Relaxed structures from a DFT study of the C vacancy at the Si core of the Lomer edge dislocation in SiC (F-43m)

They can include metastable forms and reference structures, such as a clean host or a free molecule. Learned potentials proposed many of the starting structures, and made any amorphous part.

The defect in the dipole's cell (C279Si280, charge +1, net moment 1 μB), relaxed in r2SCAN:
559
Lattice="15.3561 -15.482 -1.5404 15.3562 15.482 1.5401 0 0 12.3218" pbc="T T T"
Si 15.331 -13.827 0
C 13.932 -12.657 -0.001
C 17.006 -12.743 -0.007
Si 15.753 -9.4 -0.001
Si 18.837 -9.442 -0.002
Si 12.739 -9.32 0
Si 9.731 -9.211 0
C 14.279 -8.266 -0.001
C 17.32 -8.308 -0.001
C 20.437 -8.349 0
C 8.189 -8.199 0
C 11.27 -8.206 0
Si 6.641 -5.169 0
Si 9.709 -5.152 0
Si 12.722 -5.065 0
Si 15.725 -4.987 0
Si 18.817 -4.945 0
Si 21.964 -4.874 0
Si 25.119 -4.876 0
C 8.165 -4.164 0
C 5.167 -4.068 0
C 11.178 -4.047 0
C 14.153 -3.902 0
C 17.209 -3.859 0
C 20.336 -3.789 0
C 26.746 -3.792 0
C 23.542 -3.691 0
Si 9.243 -0.988 0
Si 4.11 -0.88 0
Si 6.749 -0.894 0
Si 12.178 -0.674 0
Si 1.126 -0.615 0
Si 15.243 -0.583 0
Si 18.353 -0.516 0
Si 28.735 -0.523 0
Si 21.551 -0.365 0
Si 25.539 -0.367 0
C 15.075 -14.91 1.54
Si 14.081 -11.567 1.539
Si 17.137 -11.642 1.535
C 18.778 -10.573 1.531
C 15.677 -10.497 1.537
C 12.683 -10.377 1.54
Si 8.186 -7.187 1.54
Si 11.267 -7.184 1.539
Si 14.284 -7.195 1.539
Si 17.325 -7.193 1.539
Si 20.435 -7.197 1.541
Si 23.545 -7.197 1.542
C 6.638 -6.18 1.541
C 9.726 -6.17 1.538
C 12.771 -6.114 1.538
C 15.785 -6.082 1.539
C 18.866 -6.073 1.54
C 21.988 -6.031 1.541
Si 8.148 -3.141 1.521
Si 11.093 -2.996 1.53
Si 14.028 -2.819 1.54
Si 17.09 -2.758 1.54
Si 20.253 -2.665 1.54
Si 26.828 -2.668 1.54
Si 23.541 -2.535 1.54
C 6.716 -2.011 1.537
C 9.559 -2.013 1.52
C 12.424 -1.751 1.54
C 15.453 -1.669 1.54
C 18.554 -1.612 1.54
C 28.526 -1.616 1.541
C 21.77 -1.48 1.54
C 25.316 -1.481 1.54
Si 10.158 1.45 1.548
Si 3.087 1.57 1.535
Si 13.33 1.599 1.541
Si 16.419 1.66 1.541
Si 19.441 1.755 1.54
Si 27.658 1.756 1.54
Si 22.26 2.083 1.54
Si 24.838 2.083 1.54
C 4.844 2.625 1.51
C 11.6 2.664 1.542
C 14.764 2.756 1.54
C 17.817 2.826 1.54
C 20.705 3.044 1.54
C 26.395 3.045 1.54
C 23.549 3.32 1.54
Si 6.631 5.964 1.542
Si 9.761 5.962 1.543
Si 12.906 6.04 1.541
Si 15.984 6.08 1.54
Si 18.995 6.157 1.54
Si 22.004 6.269 1.54
C 8.193 7.12 1.541
C 11.302 7.134 1.541
C 14.417 7.173 1.54
C 17.455 7.211 1.54
C 20.462 7.27 1.54
Si 18.986 10.394 1.54
Si 12.905 10.529 1.54
Si 15.985 10.473 1.54
C 17.547 11.55 1.54
C 14.509 11.612 1.54
Si 5.228 -3.046 1.554
C 3.869 -1.835 1.576
Si 6.417 1.555 1.591
C 8.232 2.455 1.553
C 5.929 0.396 3.036
Si 15.318 -13.824 3.08
C 13.922 -12.655 3.08
C 16.978 -12.73 3.079
Si 15.751 -9.401 3.078
Si 18.836 -9.445 3.078
Si 12.738 -9.319 3.08
Si 9.731 -9.21 3.08
C 20.434 -8.35 3.08
C 14.279 -8.266 3.079
C 17.319 -8.31 3.077
C 8.189 -8.198 3.08
C 11.27 -8.205 3.079
Si 6.648 -5.168 3.081
Si 9.712 -5.149 3.073
Si 12.724 -5.064 3.076
Si 15.727 -4.989 3.08
Si 18.818 -4.946 3.08
Si 21.964 -4.874 3.081
Si 25.12 -4.875 3.081
C 8.169 -4.154 3.067
C 5.173 -4.075 3.091
C 11.18 -4.043 3.071
C 14.156 -3.904 3.08
C 17.21 -3.86 3.08
C 20.337 -3.789 3.08
C 26.747 -3.791 3.081
C 23.543 -3.691 3.081
Si 7.039 -1.039 3.087
Si 9.33 -1.029 3.082
Si 4.167 -0.698 3.068
Si 12.196 -0.674 3.082
Si 1.123 -0.594 3.08
Si 15.249 -0.583 3.081
Si 18.355 -0.516 3.081
Si 28.734 -0.519 3.08
Si 21.551 -0.365 3.081
Si 25.539 -0.366 3.08
C 10.473 0.386 3.082
C 2.811 0.507 3.078
C 13.573 0.517 3.081
C 16.663 0.575 3.08
C 19.762 0.67 3.08
C 27.332 0.671 3.08
C 22.729 1.066 3.08
C 24.366 1.067 3.081
Si 8.21 3.619 3.103
Si 4.934 3.76 3.082
Si 11.476 3.768 3.084
Si 14.611 3.849 3.081
Si 17.66 3.914 3.081
Si 20.612 4.096 3.081
Si 26.483 4.097 3.08
Si 23.548 4.284 3.08
C 6.609 4.794 3.082
C 9.789 4.8 3.085
C 12.974 4.923 3.081
C 16.069 4.989 3.081
C 19.056 5.103 3.081
C 22.016 5.266 3.08
C 25.078 5.267 3.08
Si 11.296 8.282 3.082
Si 14.402 8.282 3.082
Si 17.441 8.276 3.082
Si 20.458 8.287 3.081
C 12.862 9.404 3.082
C 15.937 9.388 3.083
C 18.95 9.354 3.082
C 9.743 9.45 3.081
Si 17.649 12.61 3.096
Si 14.623 12.712 3.081
C 16.256 13.794 3.083
C 15.072 -14.91 4.621
Si 14.076 -11.565 4.621
Si 17.127 -11.636 4.621
C 18.766 -10.564 4.621
C 15.669 -10.493 4.621
C 12.68 -10.374 4.621
Si 8.189 -7.186 4.62
Si 11.268 -7.181 4.618
Si 14.285 -7.195 4.619
Si 17.327 -7.196 4.62
Si 20.435 -7.198 4.621
Si 23.545 -7.198 4.621
C 6.643 -6.179 4.621
C 9.728 -6.166 4.616
C 12.773 -6.113 4.617
C 15.787 -6.084 4.62
C 18.866 -6.074 4.621
C 21.988 -6.032 4.621
Si 8.183 -3.168 4.619
Si 5.25 -3.025 4.623
Si 11.12 -3.012 4.62
Si 14.039 -2.821 4.621
Si 17.095 -2.758 4.621
Si 20.255 -2.665 4.621
Si 26.832 -2.667 4.621
Si 23.543 -2.535 4.621
C 6.763 -2.043 4.623
C 9.6 -2.042 4.619
C 3.934 -1.763 4.619
C 12.442 -1.756 4.62
C 15.462 -1.67 4.621
C 18.558 -1.612 4.621
C 28.531 -1.614 4.621
C 21.772 -1.48 4.621
C 25.318 -1.481 4.621
Si 10.148 1.441 4.623
Si 6.256 1.455 4.619
Si 3.054 1.591 4.62
Si 13.331 1.598 4.622
Si 16.42 1.66 4.621
Si 19.441 1.755 4.621
Si 27.653 1.756 4.621
Si 22.259 2.083 4.621
Si 24.836 2.083 4.621
C 8.193 2.423 4.621
C 4.793 2.654 4.617
C 11.597 2.66 4.622
C 14.764 2.756 4.621
C 17.817 2.827 4.621
C 20.704 3.045 4.621
C 26.391 3.046 4.621
C 23.548 3.32 4.621
Si 6.626 5.959 4.624
Si 9.759 5.96 4.626
Si 12.905 6.04 4.622
Si 15.984 6.08 4.621
Si 18.996 6.157 4.621
Si 22.005 6.27 4.621
C 8.19 7.118 4.622
C 11.302 7.134 4.622
C 14.417 7.173 4.622
C 17.455 7.211 4.622
C 20.462 7.269 4.621
Si 18.989 10.393 4.626
Si 12.907 10.531 4.622
Si 15.987 10.474 4.628
C 17.55 11.547 4.635
C 14.512 11.614 4.623
Si 15.318 -13.824 6.161
C 13.922 -12.655 6.161
C 16.978 -12.73 6.163
Si 15.751 -9.4 6.163
Si 18.836 -9.445 6.163
Si 12.738 -9.317 6.161
Si 9.732 -9.209 6.161
C 20.434 -8.35 6.161
C 14.278 -8.264 6.162
C 17.319 -8.31 6.164
C 8.191 -8.197 6.161
C 11.269 -8.201 6.161
Si 6.651 -5.166 6.161
Si 9.722 -5.156 6.161
Si 12.732 -5.069 6.161
Si 15.731 -4.989 6.161
Si 18.819 -4.946 6.161
Si 21.966 -4.874 6.161
Si 25.122 -4.875 6.161
C 8.183 -4.169 6.161
C 5.177 -4.065 6.161
C 11.193 -4.054 6.161
C 14.162 -3.906 6.161
C 17.213 -3.86 6.161
C 20.338 -3.79 6.161
C 26.75 -3.791 6.161
C 23.544 -3.69 6.161
Si 7.04 -1.039 6.161
Si 9.338 -1.035 6.161
Si 4.179 -0.682 6.161
Si 12.2 -0.676 6.161
Si 1.127 -0.589 6.161
Si 15.251 -0.584 6.161
Si 18.356 -0.517 6.161
Si 28.734 -0.518 6.161
Si 21.552 -0.365 6.161
Si 25.539 -0.366 6.161
C 5.906 0.383 6.161
C 10.476 0.382 6.161
C 2.806 0.511 6.161
C 13.576 0.516 6.161
C 16.665 0.575 6.161
C 19.763 0.67 6.161
C 27.331 0.671 6.161
C 22.729 1.066 6.161
C 24.366 1.067 6.161
Si 8.193 3.593 6.161
Si 4.915 3.766 6.161
Si 11.471 3.766 6.161
Si 14.61 3.848 6.161
Si 17.66 3.914 6.161
Si 20.613 4.096 6.161
Si 26.482 4.098 6.161
Si 23.548 4.285 6.161
C 6.6 4.79 6.161
C 9.781 4.791 6.161
C 12.972 4.921 6.161
C 16.068 4.988 6.161
C 19.057 5.103 6.161
C 22.017 5.266 6.161
C 25.078 5.268 6.161
Si 11.298 8.284 6.162
Si 14.403 8.282 6.163
Si 17.443 8.276 6.163
Si 20.461 8.288 6.162
C 12.865 9.406 6.162
C 15.939 9.387 6.166
C 18.953 9.353 6.164
C 9.744 9.45 6.161
Si 17.687 12.648 6.161
Si 14.634 12.717 6.161
C 16.27 13.805 6.161
C 15.075 -14.91 7.702
Si 14.081 -11.567 7.702
Si 17.136 -11.642 7.706
C 18.778 -10.573 7.711
C 15.676 -10.497 7.705
C 12.683 -10.375 7.702
Si 8.189 -7.186 7.702
Si 11.268 -7.181 7.704
Si 14.285 -7.194 7.703
Si 17.326 -7.193 7.702
Si 20.436 -7.197 7.701
Si 23.546 -7.197 7.7
C 6.643 -6.179 7.701
C 9.728 -6.166 7.707
C 12.773 -6.112 7.705
C 15.787 -6.082 7.702
C 18.867 -6.074 7.701
C 21.989 -6.031 7.701
Si 8.183 -3.168 7.704
Si 5.25 -3.025 7.699
Si 11.12 -3.012 7.702
Si 14.039 -2.821 7.701
Si 17.095 -2.758 7.701
Si 20.255 -2.665 7.701
Si 26.832 -2.667 7.701
Si 23.543 -2.535 7.701
C 6.763 -2.042 7.699
C 9.6 -2.042 7.704
C 3.934 -1.763 7.703
C 12.442 -1.755 7.701
C 15.462 -1.67 7.701
C 18.558 -1.612 7.701
C 28.531 -1.614 7.701
C 21.772 -1.481 7.701
C 25.318 -1.481 7.701
Si 10.148 1.441 7.699
Si 6.256 1.455 7.703
Si 3.054 1.591 7.703
Si 13.331 1.598 7.7
Si 16.42 1.66 7.701
Si 19.442 1.755 7.701
Si 27.653 1.756 7.701
Si 22.259 2.083 7.701
Si 24.837 2.083 7.701
C 8.193 2.423 7.701
C 4.793 2.654 7.705
C 11.597 2.66 7.701
C 14.764 2.756 7.701
C 17.817 2.826 7.701
C 20.704 3.044 7.701
C 26.391 3.046 7.701
C 23.548 3.32 7.701
Si 6.626 5.959 7.698
Si 9.759 5.96 7.697
Si 12.905 6.039 7.7
Si 15.985 6.079 7.701
Si 18.997 6.156 7.701
Si 22.007 6.27 7.701
C 8.19 7.118 7.7
C 11.302 7.133 7.7
C 14.417 7.171 7.701
C 17.456 7.209 7.701
C 20.464 7.269 7.701
Si 18.996 10.4 7.701
Si 12.91 10.532 7.701
Si 15.997 10.484 7.701
C 14.518 11.617 7.701
C 17.569 11.568 7.701
Si 15.331 -13.827 9.242
C 13.932 -12.657 9.242
C 17.006 -12.743 9.248
Si 15.753 -9.4 9.243
Si 18.837 -9.442 9.244
Si 12.74 -9.319 9.242
Si 9.732 -9.21 9.242
C 14.28 -8.266 9.243
C 17.32 -8.308 9.242
C 20.437 -8.349 9.241
C 8.19 -8.198 9.242
C 11.271 -8.205 9.243
Si 6.648 -5.168 9.241
Si 9.712 -5.148 9.25
Si 12.723 -5.063 9.246
Si 15.727 -4.988 9.242
Si 18.818 -4.945 9.242
Si 21.965 -4.874 9.241
Si 25.12 -4.876 9.241
C 5.173 -4.075 9.232
C 14.156 -3.903 9.243
C 17.21 -3.859 9.242
C 20.337 -3.789 9.241
C 26.747 -3.792 9.241
C 23.543 -3.691 9.241
Si 7.039 -1.039 9.235
Si 9.33 -1.029 9.24
Si 12.196 -0.674 9.24
Si 1.123 -0.594 9.243
Si 15.249 -0.583 9.241
Si 18.355 -0.516 9.241
Si 28.734 -0.52 9.241
Si 21.551 -0.365 9.241
Si 25.539 -0.366 9.241
C 10.473 0.386 9.241
C 2.81 0.507 9.245
C 13.573 0.517 9.241
C 16.663 0.575 9.242
C 19.762 0.67 9.242
C 27.332 0.671 9.241
C 22.729 1.066 9.241
C 24.366 1.067 9.241
Si 8.21 3.619 9.219
Si 4.934 3.76 9.24
Si 11.476 3.767 9.238
Si 14.611 3.848 9.241
Si 17.661 3.913 9.241
Si 20.613 4.096 9.241
Si 26.484 4.098 9.241
Si 23.549 4.284 9.241
C 6.609 4.794 9.24
C 9.789 4.799 9.237
C 12.974 4.922 9.241
C 16.069 4.988 9.242
C 19.057 5.103 9.241
C 22.017 5.266 9.241
C 25.079 5.267 9.241
Si 11.297 8.283 9.24
Si 14.404 8.282 9.239
Si 17.443 8.276 9.239
Si 20.462 8.288 9.241
C 12.864 9.405 9.241
C 15.939 9.387 9.237
C 18.953 9.353 9.238
C 9.744 9.45 9.241
Si 17.687 12.648 9.241
Si 14.634 12.717 9.241
C 16.27 13.805 9.242
C 8.169 -4.153 9.256
C 11.18 -4.043 9.251
Si 4.167 -0.698 9.254
C 5.929 0.396 9.286
C 3.869 -1.835 10.746
Si 6.417 1.555 10.731
C 15.091 -14.913 10.782
Si 14.084 -11.567 10.782
Si 17.143 -11.64 10.782
C 18.781 -10.567 10.782
C 15.68 -10.497 10.782
C 12.685 -10.377 10.782
Si 8.186 -7.187 10.782
Si 11.267 -7.183 10.783
Si 14.284 -7.194 10.782
Si 17.326 -7.192 10.782
Si 20.436 -7.196 10.782
Si 23.546 -7.197 10.782
C 6.638 -6.181 10.782
C 9.726 -6.17 10.784
C 12.771 -6.114 10.783
C 15.785 -6.082 10.782
C 18.866 -6.073 10.782
C 21.989 -6.031 10.782
Si 8.148 -3.141 10.802
Si 5.228 -3.046 10.769
Si 11.093 -2.996 10.792
Si 14.028 -2.819 10.782
Si 17.09 -2.758 10.782
Si 20.253 -2.665 10.782
Si 26.828 -2.668 10.782
Si 23.542 -2.535 10.782
C 6.716 -2.011 10.786
C 9.559 -2.013 10.802
C 12.424 -1.751 10.783
C 15.453 -1.669 10.782
C 18.554 -1.612 10.782
C 28.526 -1.616 10.781
C 21.77 -1.481 10.782
C 25.316 -1.481 10.782
Si 10.158 1.449 10.774
Si 3.087 1.57 10.787
Si 13.33 1.599 10.781
Si 16.419 1.66 10.782
Si 19.442 1.755 10.782
Si 27.658 1.756 10.781
Si 22.26 2.083 10.782
Si 24.839 2.083 10.781
C 8.232 2.455 10.769
C 4.844 2.625 10.812
C 11.6 2.664 10.781
C 14.764 2.756 10.782
C 17.817 2.826 10.782
C 20.705 3.044 10.782
C 26.395 3.045 10.782
C 23.55 3.32 10.782
Si 6.631 5.964 10.78
Si 9.761 5.962 10.779
Si 12.906 6.04 10.781
Si 15.985 6.08 10.781
Si 18.996 6.157 10.781
Si 22.005 6.27 10.782
C 8.193 7.12 10.781
C 11.303 7.134 10.781
C 14.418 7.173 10.78
C 17.455 7.211 10.781
C 20.463 7.269 10.781
Si 18.989 10.393 10.776
Si 12.907 10.53 10.781
Si 15.987 10.474 10.775
C 17.55 11.547 10.768
C 14.512 11.614 10.78
C 10.432 0.397 12.322
C 2.876 0.48 12.322
C 13.559 0.518 12.322
C 16.658 0.575 12.322
C 19.76 0.67 12.322
C 27.337 0.672 12.322
C 22.729 1.066 12.322
C 24.367 1.067 12.322
Si 8.215 3.627 12.322
Si 4.94 3.774 12.322
Si 11.478 3.768 12.322
Si 14.612 3.849 12.322
Si 17.661 3.914 12.322
Si 20.613 4.096 12.322
Si 26.485 4.097 12.322
Si 23.549 4.284 12.322
C 6.616 4.799 12.322
C 9.791 4.799 12.322
C 12.975 4.923 12.322
C 16.069 4.989 12.322
C 19.057 5.103 12.322
C 22.017 5.265 12.322
C 25.079 5.266 12.322
Si 11.297 8.282 12.322
Si 14.402 8.282 12.321
Si 17.441 8.276 12.321
Si 20.458 8.287 12.321
C 12.863 9.404 12.321
C 15.937 9.388 12.319
C 18.95 9.354 12.32
C 9.743 9.45 12.322
Si 17.649 12.61 12.306
Si 14.623 12.711 12.321
C 16.256 13.794 12.319
